Relaxed structures: amorphous Al77B23 oxynitride with 20% N

A learned potential made each cell by melting and quenching, and DFT then relaxed it at 0 K.

A cell of the glass, with its volume free (Al34B10N12O48), relaxed in r2SCAN+rVV10:
104
Lattice="10.4049 0 0 0 10.4049 0 0 0 10.4049" pbc="T T T"
O 8.123 0.67 0.177
Al 9.469 7.327 0.155
B 6.252 6.002 0.435
O 7.147 4.942 0.581
N 3.846 1.603 0.72
Al 4.067 9.063 0.667
Al 7.385 9.527 0.696
N 9.563 3.33 0.803
O 5.645 9.946 0.751
O 0.72 6.661 0.995
B 2.58 1.698 1.109
N 1.297 1.916 1.247
Al 8.327 2.025 1.316
Al 1.906 5.417 1.311
O 2.365 9.474 1.347
Al 5.673 4.074 1.449
O 6.567 2.471 1.501
Al 5.377 1.133 1.559
O 3.384 6.107 1.709
O 5.708 6.161 1.715
B 4.463 6.813 1.955
N 9.3 7.492 2.032
B 0.301 7.27 2.196
N 4.418 8.189 2.339
Al 0.194 2.837 2.5
N 7.58 9.266 2.553
O 1.463 4.41 2.666
O 4.712 3.895 2.914
B 8.625 8.32 2.923
N 8.965 1.718 2.99
Al 2.585 8.683 2.951
O 1.189 7.645 3.129
O 5.376 0.507 3.225
Al 5.804 9.126 3.197
Al 8.743 0.069 3.815
O 8.912 4.392 3.813
O 1.087 2.433 4.011
Al 8.105 2.92 4.165
B 5.048 3.533 4.162
Al 2.168 3.848 4.187
O 9.23 8.727 4.169
O 2.823 9.576 4.376
N 6.278 2.983 4.65
O 7.395 6.706 4.719
Al 5.911 1.183 4.802
O 5.496 8.709 4.893
O 7.476 0.405 5.015
Al 8.653 5.589 5.012
O 3.851 3.568 5.056
O 9.918 0.444 5.275
O 10.224 6.409 5.484
Al 0.4 2.532 5.633
O 4.543 6.22 5.587
Al 6.006 7.172 5.607
Al 3.994 9.477 5.6
O 1.128 4.251 5.652
O 2.189 6.34 5.699
Al 9.876 8.163 5.743
O 8.963 2.671 5.879
B 0.723 0.169 6.006
O 4.826 0.618 6.038
B 0.997 5.663 6.08
B 3.386 6.1 6.308
Al 8.468 0.975 6.377
N 1.453 1.26 6.421
O 0.692 9.259 6.52
Al 4.32 3.794 6.837
O 8.421 5.063 6.762
O 6.999 1.771 7.141
O 3.707 8.558 7.064
Al 7.536 3.551 7.216
O 6.261 7.177 7.374
N 9.028 8.025 7.421
O 5.911 4.323 7.451
N 3.491 5.335 7.595
O 0.712 5.633 7.562
Al 9.412 6.207 7.73
Al 5.401 0.704 7.766
O 9.066 0.468 7.965
Al 2.232 1.326 8.045
O 3.768 2.577 8.009
Al 5.281 5.892 8.197
Al 10.211 9.491 8.228
O 6.623 9.886 8.224
O 3.73 0.163 8.288
Al 7.36 8.307 8.252
B 3.582 9.127 8.295
Al 1.933 4.651 8.465
O 1.3 2.882 8.586
Al 7.638 1.258 8.903
O 8.172 3.152 8.856
O 1.226 0.114 8.972
O 5.887 1.621 9.29
O 9.158 5.884 9.47
N 3.308 8.502 9.534
Al 4.525 2.602 9.671
O 5.802 6.562 9.734
O 0.116 8.51 9.734
O 7.896 8.235 10.033
Al 8.554 4.344 10.108
Al 1.698 9.225 10.109
O 1.713 4.569 10.214
Al 0.738 3 10.278
O 4.749 4.133 10.373

A cell of the glass, with its volume free (Al34B10N12O48), relaxed in r2SCAN+rVV10:
104
Lattice="10.3132 0 0 0 10.3132 0 0 0 10.3132" pbc="T T T"
O 5.715 2.457 0.004
O 3.202 1.196 0.148
O 5.53 5.11 0.139
Al 2.29 5.309 0.201
Al 1.971 10.09 0.304
O 0.649 1.112 0.357
N 6.135 7.576 0.371
O 0.809 8.706 0.495
O 5.476 9.961 0.551
Al 1.966 2.407 0.669
O 0.799 3.778 0.717
O 8.654 9.654 0.777
B 5.405 8.666 0.934
Al 9.553 8.109 1.167
O 8.187 1.639 1.328
O 0.077 6.342 1.279
Al 6.839 2.736 1.401
Al 6.556 5.843 1.459
O 7.623 4.281 1.914
O 2.594 5.814 1.937
O 7.979 6.923 1.86
O 4.472 8.318 1.964
O 2.358 10.034 2.05
Al 8.471 0.18 2.385
O 1.797 2.262 2.552
Al 3.968 6.689 2.656
Al 1.002 5.873 2.77
O 5.677 2.586 2.856
B 7.927 7.795 2.891
O 8.988 8.672 2.919
N 5.457 5.704 3.009
Al 1.253 0.553 3.153
Al 3.496 9.329 3.179
Al 8.804 4.273 3.344
O 9.829 0.745 3.417
B 1.1 3.03 3.476
N 0.407 4.288 3.48
O 7.19 0.218 3.636
Al 5.132 4.051 3.82
O 6.921 7.919 3.817
Al 5.766 1.188 3.928
O 3.132 7.678 3.878
O 4.446 0.083 4.137
N 0.762 7.096 4.114
O 8.433 5.833 4.165
B 1.767 8.043 4.199
Al 6.667 6.184 4.411
N 1.769 9.529 4.39
O 0.972 2.344 4.693
N 8.734 3.097 4.843
O 3.793 4.13 4.88
O 6.57 4.221 4.89
Al 7.527 9.291 5.023
Al 9.565 1.385 5.122
Al 9.58 6.834 5.182
O 5.524 1.671 5.635
B 7.598 3.531 5.573
Al 0.279 3.903 5.558
B 1.855 10.029 5.715
O 8.586 8.102 5.815
O 8.326 0.374 6.009
O 5.979 9.22 5.979
Al 4.672 0.092 6.092
O 6.146 6.411 6.078
O 0.663 0.393 6.16
O 10.025 5.501 6.298
Al 3.352 4.539 6.517
N 2.961 10.007 6.592
O 1.645 4.073 6.733
O 10.057 2.28 7.038
N 7.357 3.479 7.028
O 2.887 6.163 7.038
Al 6.165 7.887 7.133
B 0.771 1.344 7.197
Al 5.677 2.448 7.211
Al 6.313 5.067 7.265
Al 1.108 5.753 7.443
Al 8.354 10.141 7.705
N 4.786 4.023 7.753
O 1.091 7.532 7.779
B 2.488 0.014 7.945
O 1.799 1.293 8.045
O 5.07 1.005 8.059
Al 8.677 2.773 8.079
O 4.712 7.815 8.107
Al 2.93 7.64 8.154
O 7.301 8.832 8.195
O 6.711 6.31 8.474
O 9.835 9.974 8.626
O 8.086 1.285 8.784
Al 0.441 8.55 9.033
N 2.447 9.367 8.957
O 9.336 3.564 9.439
N 0.708 5.404 9.356
Al 7.56 7.632 9.447
Al 5.07 6.658 9.489
Al 4.715 3.789 9.648
O 3.289 6.536 9.69
N 9.304 7.308 9.711
Al 4.842 0.902 9.858
B 0.129 4.15 9.912
Al 9.232 0.77 10.176
B 10.18 6.307 10.17
O 3.107 3.748 10.308

A cell of the glass, with its volume free (Al34B10N12O48), relaxed in r2SCAN+rVV10:
104
Lattice="10.3747 0 0 0 10.3747 0 0 0 10.3747" pbc="T T T"
O 5.103 4.259 0.061
O 5.131 9.566 0.347
O 10.058 9.826 0.28
Al 4.424 7.838 0.382
O 7.995 5.441 0.522
Al 8.306 9.83 0.542
O 8.34 8.066 0.556
Al 8.21 3.603 0.671
O 6.662 2.7 1.176
O 2.184 3.932 1.16
Al 3.815 4.435 1.204
O 2.888 8.405 1.27
B 1.767 7.829 1.432
O 4.036 6.191 1.462
Al 7.501 6.814 1.519
N 0.546 7.307 1.468
O 7.216 0.101 1.775
N 5.818 7.764 1.964
Al 5.658 9.612 2.047
O 8.918 2.693 2.137
B 5.252 6.484 2.058
O 6.16 5.472 2.338
Al 7.329 1.751 2.6
O 4.302 3.62 2.688
O 8.413 6.521 3.05
Al 10.034 7.366 3.099
O 4.754 0.197 3.211
O 0.712 1.144 3.3
Al 10.163 2.605 3.404
O 9.39 8.9 3.488
Al 5.706 4.278 3.567
Al 2.875 3.366 3.661
O 6.67 2.882 3.882
O 1.129 3.721 3.85
O 7.675 0.75 4.152
O 0.941 6.737 4.252
O 1.656 9.577 4.269
B 1.098 0.439 4.381
B 4.283 0.658 4.404
Al 7.215 6.704 4.388
O 3.424 1.829 4.538
Al 8.187 9.504 4.514
O 6.692 8.432 4.566
O 3.184 4.828 4.66
O 3.627 7.668 4.661
N 5.799 5.56 4.921
O 9.294 2.633 4.963
Al 1.919 8.047 4.995
Al 1.442 5.163 5.066
Al 7.59 2.141 5.279
Al 5.051 8.599 5.271
Al 4.08 6.151 5.59
N 4.587 10.326 5.635
N 0.97 0.967 5.825
N 8.346 6.488 5.819
B 9.331 5.599 5.896
N 10.341 4.812 6.146
O 8.9 9.415 6.136
Al 2.616 1.746 6.21
Al 0.131 2.888 6.253
O 7.167 3.502 6.428
O 1.936 3.337 6.587
Al 6.378 5.024 6.571
O 2.463 6.029 6.613
O 5.043 7.45 6.649
O 1.149 8.245 6.626
Al 0.225 9.784 6.571
O 7.447 1.148 6.919
B 4.595 0.394 7.021
N 3.918 1.564 7.437
Al 8.264 7.219 7.506
O 4.81 4.871 7.578
Al 2.911 4.519 7.685
Al 8.129 10.078 7.723
O 9.465 2.645 7.798
Al 7.599 2.621 7.888
Al 1.109 6.767 7.943
O 7.208 8.517 7.921
O 7.284 5.73 8.05
O 5.211 9.958 7.994
O 9.933 10.237 8.143
Al 5.384 8.122 8.225
B 4.011 2.217 8.738
N 9.658 6.849 8.653
O 1.73 5.263 8.839
B 10.05 2.853 9.039
O 3.071 3.244 8.982
O 3.663 8.172 9.062
Al 5.879 5.186 9.157
B 2.474 8.853 9.186
O 2.286 10.181 9.213
Al 8.765 5.355 9.286
O 1.362 8.022 9.283
O 0.745 2.064 9.447
N 7.11 3.522 9.361
O 7.559 0.216 9.459
Al 0.639 0.305 9.464
Al 5.747 0.317 9.552
N 5.088 1.953 9.636
O 5.583 6.912 9.603
N 9.832 3.947 9.889
Al 1.499 3.846 9.965
Al 10.099 7.929 10.248
B 5.935 2.995 10.265

A cell of the glass, with its volume free (Al31B10N11O45), relaxed in r2SCAN+rVV10:
97
Lattice="10.0795 0 0 0 10.0795 0 0 0 10.0795" pbc="T T T"
O 5.442 8.034 0.038
O 2.17 2.784 0.323
O 8.901 4.988 0.492
N 6.198 0.912 0.688
O 9.81 9.238 0.748
N 0.596 6.857 0.836
Al 6.916 7.319 0.847
O 2.269 8.897 0.931
O 3.662 6.413 1.051
B 9.671 7.843 1.067
Al 5.365 9.499 1.051
O 4.556 3.735 1.355
Al 7.65 1.626 1.456
O 6.379 5.777 1.511
O 8.481 7.603 1.745
O 7.476 3.32 1.778
Al 2.243 7.215 1.755
Al 1.472 2.466 1.871
O 0.891 0.799 2.03
Al 0.055 5.42 2.012
B 9.853 10.009 2.088
Al 4.673 5.45 2.168
O 4.156 9.812 2.239
O 6.371 8.6 2.281
O 8.494 0.428 2.404
O 0.379 3.649 2.475
Al 2.434 9.813 2.608
Al 7.419 4.847 2.674
Al 4.349 2.933 2.91
O 2.791 2.078 3.035
O 1.571 5.998 2.965
Al 8.013 8.812 3.018
O 9.988 8.977 3.1
O 2.847 8.06 3.346
Al 4.762 8.487 3.413
N 8.94 5.482 3.513
O 3.865 4.496 3.593
O 5.054 6.747 3.612
O 5.541 1.958 3.772
O 6.265 4.447 3.893
Al 9.792 3.908 4.166
O 1.912 0.076 4.365
Al 2.137 6.736 4.474
O 7.853 8.146 4.601
O 5.237 9.698 4.557
B 5.65 0.885 4.729
Al 2.303 1.734 4.792
O 8.351 2.984 4.809
Al 4.881 5.391 4.778
Al 0.452 9.274 4.773
Al 6.559 3.122 5.112
Al 9.348 6.395 5.146
O 0.678 7.572 5.191
N 0.847 2.761 5.282
O 0.481 5.048 5.55
O 9.365 0.177 5.553
O 3.379 6.161 5.615
Al 9.364 1.889 5.795
N 6.266 1.405 5.919
B 7.473 7.959 5.889
N 3.476 1.93 6.103
B 1.283 3.974 6.053
O 5.833 4.595 6.212
N 8.127 6.877 6.584
O 6.617 8.809 6.613
N 2.339 4.049 6.999
Al 7.342 0.492 7.14
Al 4.593 0.958 7.185
B 3.066 2.774 7.158
B 5.293 8.312 7.202
Al 3.457 5.592 7.346
O 4.358 9.267 7.29
O 8.616 1.932 7.37
Al 6.639 5.732 7.372
N 5.233 6.942 7.602
Al 8.901 7.932 8.122
O 8.504 9.69 8.254
O 6.017 0.809 8.355
O 9.785 5.866 8.443
N 3.493 2.21 8.526
O 0.554 8.287 8.536
O 2.695 6.715 8.564
Al 9.411 1.166 8.747
O 7.583 4.886 8.662
O 4.404 4.978 8.869
N 1.158 1.02 8.964
Al 1.064 6.689 9.09
B 2.209 1.963 9.268
B 8.661 5.7 9.291
O 6.135 2.918 9.411
Al 4.339 6.753 9.39
B 6.127 1.514 9.521
O 8.026 7.098 9.468
Al 4.389 3.45 9.685
Al 1.212 9.461 9.702
Al 7.715 3.677 10.035
O 8.638 2.067 10.063

A cell of the glass, with its volume free (Al34B10N12O48), relaxed in r2SCAN+rVV10:
104
Lattice="10.3659 0 0 0 10.3659 0 0 0 10.3659" pbc="T T T"
O 5.925 7.976 0
Al 1.853 3.211 0.077
O 9.437 6.429 0.443
N 1.96 7.134 0.593
O 4.228 2.16 0.718
B 1.449 5.782 0.726
B 3.345 7.129 0.936
O 3.794 8.469 0.856
Al 8.238 0.326 0.987
O 9.904 1.035 0.973
O 4.223 6.11 1.002
B 5.213 8.659 1.026
Al 8.897 7.899 1.115
Al 0.834 10.138 1.148
O 7.439 3.884 1.61
O 2.484 0.123 1.818
O 0.109 8.686 1.829
N 1.773 2.841 1.92
Al 3.272 1.753 2.092
O 1.435 5.496 2.089
N 5.434 9.332 2.217
O 7.851 7.761 2.55
Al 1.116 7.284 2.618
O 8.043 0.201 2.717
Al 3.555 9.285 2.686
Al 0.46 2.428 3.181
O 4.024 3.936 3.162
Al 2.301 4.33 3.199
O 2.814 7.741 3.221
Al 6.982 9.175 3.246
Al 7.652 3.929 3.256
O 4.596 1.699 3.399
B 4.985 3.086 3.574
O 9.154 2.987 3.703
O 0.564 0.727 3.811
O 10.316 6.887 3.783
O 7.839 5.449 4.045
O 6.2 3.359 4.098
Al 8.665 7.123 4.121
Al 9.217 0.16 4.158
O 3.309 10.102 4.325
O 1.175 3.503 4.375
O 2.364 5.534 4.586
Al 3.546 6.795 4.64
O 8.488 9.015 4.647
Al 4.897 0.404 4.679
O 6.049 9.402 4.798
O 5.163 6.369 5.004
Al 1.835 0.34 5.237
B 9.146 2.691 5.152
N 8.86 1.369 5.449
Al 6.707 5.735 5.385
Al 1.06 4.791 5.624
O 7.805 7.076 5.779
O 5.438 1.209 6.059
O 9.414 3.73 6.059
O 3.159 7.657 6.133
Al 7.13 8.665 6.094
O 1.06 9.418 6.062
O 2.424 1.621 6.25
O 0.329 6.389 6.26
Al 1.42 7.839 6.619
B 5.801 2.262 6.773
O 6.859 4.825 6.897
Al 8.284 0.961 7.064
O 4.796 3.235 7.054
O 2 4.329 7.092
Al 3.001 2.833 7.326
B 9.805 6.714 7.296
N 7.066 2.272 7.538
Al 8.366 4.037 7.511
Al 4.324 7.508 7.47
O 5.982 8.094 7.483
O 7.806 9.655 7.457
O 9.909 7.997 7.766
O 9.215 5.696 7.978
Al 5.567 4.579 8.099
O 1.84 6.992 8.223
O 9.466 0.826 8.369
N 4.338 5.942 8.463
Al 2.538 5.265 8.564
O 3.599 8.799 8.604
Al 9.57 9.435 8.769
B 4.089 10.105 8.844
O 3.05 0.702 8.875
Al 6.695 9.006 8.943
N 5.434 0.031 9.064
Al 6.362 1.543 9.114
B 1.73 0.613 9.249
N 3.235 3.43 9.209
N 8.93 3.622 9.336
Al 2.079 8.214 9.449
O 1.093 1.853 9.519
O 5.641 3.147 9.535
Al 9.765 5.236 9.641
O 6.663 5.275 9.569
N 1.05 9.741 9.621
Al 9.581 1.943 9.721
B 4.296 2.923 9.988
N 1.212 4.896 9.995
Al 5.35 6.304 10.028
N 8.317 9.192 10.187
O 7.621 1.619 10.335
Al 7.336 3.783 10.331

A cell of the glass, with its volume free (Al34B10N12O48), relaxed in r2SCAN+rVV10:
104
Lattice="10.5665 0 0 0 10.5665 0 0 0 10.5665" pbc="T T T"
N 9.218 0.108 0.003
O 2.98 7.361 0.113
Al 1.292 7.809 0.079
Al 5.268 3.888 0.316
O 5.454 2.11 0.417
O 1.048 4.115 0.435
O 0.067 6.619 0.369
B 8.061 0.065 0.625
Al 9.989 4.871 0.713
O 3.728 4.719 0.789
Al 0.32 0.205 0.879
N 6.763 10.446 0.977
N 9.102 3.235 1.152
O 0.732 9.087 1.194
O 8.277 7.938 1.3
O 5.382 7.904 1.415
O 6.28 4.895 1.479
Al 2.378 3.839 1.569
B 9.746 2.282 1.781
O 2.844 2.226 1.934
Al 5.78 1.212 1.951
Al 7.792 4.115 2.105
Al 6.873 8.785 2.128
O 9.034 5.477 2.192
N 10.437 1.274 2.355
Al 5.643 6.368 2.425
O 6.899 2.45 2.534
O 1.628 7.083 2.707
O 1.549 4.694 2.883
Al 8.659 7.015 2.933
Al 0.693 8.542 2.885
O 6.94 7.223 3.248
N 4.896 0.72 3.449
B 1.384 5.972 3.368
O 1.586 9.83 3.539
Al 3.425 1.8 3.551
O 7.379 9.792 3.589
N 9.779 8.136 3.848
B 7.156 2.66 3.874
O 7.641 3.966 3.948
N 4.658 5.83 3.881
B 4.096 4.628 4.016
Al 0.272 1.462 4.174
N 3.388 3.555 4.261
B 2.187 10.297 4.636
Al 6.244 0.304 4.651
Al 1.584 4.064 4.721
O 0.978 5.854 4.717
N 2.089 1.178 4.797
N 10.495 3.203 4.802
O 7.134 1.834 4.884
Al 8.669 9.373 4.875
O 8.747 5.978 5.041
Al 8.964 4.221 5.06
O 9.864 0.236 5.284
Al 10.269 7.014 5.43
Al 4.59 6.466 5.646
O 2.777 9.488 5.565
B 2.28 8.249 5.948
O 3.093 7.206 6.014
O 7.28 10.036 5.992
O 0.913 8.168 6.226
Al 7.715 6.815 6.324
O 6.012 7.179 6.343
O 8.888 8.154 6.256
B 10.226 0.4 6.63
O 5.481 0.565 6.598
Al 2.278 1.687 6.582
O 1.862 3.603 6.561
O 3.983 2.399 6.763
Al 0 3.257 6.817
O 8.882 3.86 6.773
O 0.408 1.544 6.93
O 4.592 5.143 6.873
B 6.664 10.476 7.14
B 4.797 1.479 7.345
O 10.123 6.315 7.334
Al 3.449 4.001 7.64
Al 10.27 8.076 7.739
N 10.088 10.084 7.722
O 2.517 0.383 7.844
O 7.486 5.808 7.774
Al 5.75 5.936 8.065
Al 9.105 5.063 8.187
O 10.518 3.865 8.514
N 7.004 10.459 8.505
Al 1.137 10.185 8.635
O 4.83 1.449 8.698
O 2.559 5.232 8.736
Al 8.686 9.919 8.92
O 2.692 2.77 9.034
O 1.072 8.461 9.003
O 8.942 8.165 9.073
Al 1.454 3.98 9.33
O 5.153 4.622 9.278
O 4.985 7.109 9.256
Al 3.14 1.051 9.442
Al 5.832 0.494 9.841
Al 3.723 5.875 9.889
O 8.794 5.403 9.962
O 1.503 0.526 10.145
O 4.283 10.102 10.166
Al 8.965 7.127 10.463
Al 4.463 8.343 10.489
